Relaxed structures: Pm-3m SrTiO3(100) on Cmce Bi2TeO6(010)

2 cells of SrTiO3(100) on 1 of Bi2TeO6(010), with [01-1] along [100]; the film is strained by −2.6% and −2.8% in the plane and +2.0% along its normal. The learned potential PET-MAD placed the film on the substrate, for up to three pairs of terminations. DFT then relaxed up to 6 Å on each side of the interface, with the rest of the substrate held and the rest of the film rigid, and the same atoms of each slab alone.

The strained slab of Pm-3m SrTiO3(100) alone (30 O, 10 Sr and 10 Ti atoms), relaxed in r2SCAN+rVV10:
50
Lattice="5.362 0 0 0 5.3732 0 0 0 32" pbc="T T F"
O 0.17 1.125 7.071
O 2.849 1.179 7.072
O 0.117 3.814 7.072
O 2.799 3.864 7.071
Ti 1.475 2.501 7.177
Ti 4.156 5.187 7.177
Sr 4.158 2.498 8.933
Sr 1.478 5.185 8.933
O 1.479 2.498 9.052
O 4.16 5.185 9.051
O 2.619 0.955 11.037
O 5.3 1.355 11.037
O 3.02 3.64 11.037
O 0.339 4.043 11.037
Ti 1.477 2.499 11.055
Ti 4.158 5.186 11.056
O 1.478 2.498 13.023
Sr 4.159 2.498 13.023
Sr 1.478 5.185 13.023
O 4.159 5.185 13.023
O 0.137 1.155 15.012
O 2.818 1.155 15.012
Ti 1.478 2.498 15.012
O 0.137 3.842 15.012
O 2.818 3.842 15.012
Ti 4.159 5.185 15.012
O 1.478 2.498 17.002
Sr 4.159 2.498 17.002
Sr 1.478 5.185 17.002
O 4.159 5.185 17.002
O 0.137 1.155 18.992
O 2.818 1.155 18.992
Ti 1.478 2.498 18.992
O 0.137 3.842 18.992
O 2.818 3.842 18.992
Ti 4.159 5.185 18.992
Sr 4.161 2.501 20.931
Sr 1.48 5.187 20.931
O 1.478 2.497 20.962
O 4.159 5.183 20.962
O 0.138 1.152 22.959
O 2.817 1.152 22.958
Ti 1.481 2.499 22.998
O 0.136 3.838 22.958
O 2.819 3.839 22.959
Ti 4.162 5.186 22.998
Sr 4.162 2.501 24.771
Sr 1.481 5.188 24.771
O 1.478 2.496 24.942
O 4.159 5.182 24.942

The interface (12 Bi, 66 O, 10 Sr, 6 Te and 10 Ti atoms), relaxed in r2SCAN+rVV10:
104
Lattice="5.362 0 0 0 5.3732 0 0 0 57.6" pbc="T T F"
O 1.271 0.973 6.618
O 3.954 1.718 6.615
Bi 2.907 0.309 7.666
Bi 0.225 2.377 7.675
O 5.21 0.562 8.94
O 2.529 2.119 8.942
O 4.227 3.772 10.258
O 1.545 4.286 10.257
Te 5.325 0.004 10.749
Te 2.643 2.679 10.75
O 3.744 1.099 11.215
O 1.063 1.587 11.213
O 2.681 3.08 12.586
O 0 4.98 12.586
Bi 0 2.739 13.6
Bi 2.681 5.321 13.6
O 1.341 1.343 14.906
O 4.021 1.343 14.906
O 1.341 4.03 14.868
O 4.021 4.03 14.868
Bi 0 0.052 16.174
Bi 2.681 2.635 16.174
O 2.681 0.393 17.188
O 0 2.293 17.188
O 1.341 4.03 18.568
O 4.021 4.03 18.568
Te 2.681 0 19.01
Te 0 2.687 19.01
O 1.341 1.343 19.451
O 4.021 1.343 19.451
O 0 3.08 20.831
O 2.681 4.98 20.831
Bi 2.681 2.739 21.846
Bi 0 5.321 21.846
O 1.341 4.03 23.113
O 4.021 4.03 23.113
O 1.341 1.343 23.152
O 4.021 1.343 23.152
Bi 2.681 0.052 24.419
Bi 0 2.635 24.419
O 0 0.393 25.433
O 2.681 2.293 25.433
O 1.598 4.253 26.837
O 4.317 3.764 26.856
Te 2.715 2.673 27.269
Te 0.032 5.365 27.256
O 3.821 1.065 27.694
O 1.122 1.583 27.698
O 2.825 3.15 29.065
O 0.111 4.891 29.101
Bi 5.165 2.922 29.954
Bi 2.493 5.171 30.773
O 1.205 3.689 31.343
O 3.965 3.871 31.37
O 2.474 0.135 32.921
Sr 2.567 2.577 33.195
Sr 5.248 5.064 33.22
O 5.166 2.193 33.251
O 1.297 3.673 35.039
O 3.954 3.968 35.032
Ti 5.189 2.417 35.053
Ti 2.504 5.184 35.246
O 0.977 0.919 35.277
O 3.626 1.287 35.26
O 2.497 5.071 37.139
Sr 2.467 2.46 37.182
O 5.166 2.501 37.184
Sr 5.155 5.125 37.184
O 1.14 1.105 39.145
O 3.821 1.105 39.145
Ti 5.161 2.448 39.145
O 1.14 3.791 39.145
O 3.821 3.791 39.145
Ti 2.48 5.134 39.145
Sr 2.48 2.448 41.134
O 5.161 2.448 41.134
O 2.48 5.134 41.134
Sr 5.161 5.134 41.134
O 1.14 1.105 43.124
O 3.821 1.105 43.124
Ti 5.161 2.448 43.124
O 1.14 3.791 43.124
O 3.821 3.791 43.124
Ti 2.48 5.134 43.124
Sr 2.48 2.448 45.114
O 5.161 2.448 45.114
O 2.48 5.134 45.114
Sr 5.161 5.134 45.114
O 1.145 1.106 47.091
O 3.828 1.1 47.093
Ti 5.155 2.448 47.071
O 1.147 3.787 47.093
O 3.827 3.792 47.091
Ti 2.474 5.135 47.071
O 5.164 2.447 49.071
O 2.483 5.133 49.071
Sr 2.48 2.45 49.159
Sr 5.161 5.137 49.159
Ti 5.161 2.449 50.94
Ti 2.48 5.136 50.94
O 1.144 1.103 51.051
O 3.826 1.102 51.056
O 1.145 3.789 51.056
O 3.825 3.789 51.051

The strained slab of Pm-3m SrTiO3(100) alone (30 O, 10 Sr and 10 Ti atoms), relaxed in r2SCAN+rVV10:
50
Lattice="5.362 0 0 0 5.3732 0 0 0 32" pbc="T T F"
O 5.162 2.408 7.059
O 2.479 5.095 7.059
Sr 2.48 2.41 7.182
Sr 5.16 5.097 7.182
O 0.932 0.857 9.048
O 3.615 1.27 9.047
Ti 5.161 2.41 9.01
O 1.347 3.544 9.048
O 4.027 3.958 9.047
Ti 2.479 5.097 9.01
O 5.161 2.409 11.037
O 2.48 5.095 11.037
Sr 2.48 2.408 11.086
Sr 5.16 5.095 11.086
O 1.139 1.065 13.023
O 3.82 1.065 13.023
Ti 5.161 2.409 13.023
O 1.139 3.752 13.023
O 3.82 3.752 13.023
Ti 2.48 5.095 13.023
Sr 2.48 2.409 15.012
O 5.161 2.409 15.012
O 2.48 5.095 15.012
Sr 5.161 5.095 15.012
O 1.139 1.065 17.002
O 3.82 1.065 17.002
Ti 5.161 2.409 17.002
O 1.139 3.752 17.002
O 3.82 3.752 17.002
Ti 2.48 5.095 17.002
Sr 2.48 2.409 18.991
O 5.161 2.409 18.991
O 2.48 5.095 18.991
Sr 5.161 5.095 18.991
Ti 5.154 2.409 20.948
Ti 2.473 5.095 20.948
O 1.145 1.066 20.968
O 3.828 1.061 20.971
O 1.147 3.747 20.971
O 3.826 3.753 20.968
O 5.164 2.407 22.948
O 2.483 5.094 22.948
Sr 2.479 2.411 23.037
Sr 5.161 5.097 23.037
Ti 5.161 2.409 24.817
Ti 2.48 5.096 24.817
O 1.144 1.063 24.929
O 3.826 1.063 24.934
O 1.145 3.749 24.934
O 3.825 3.75 24.929
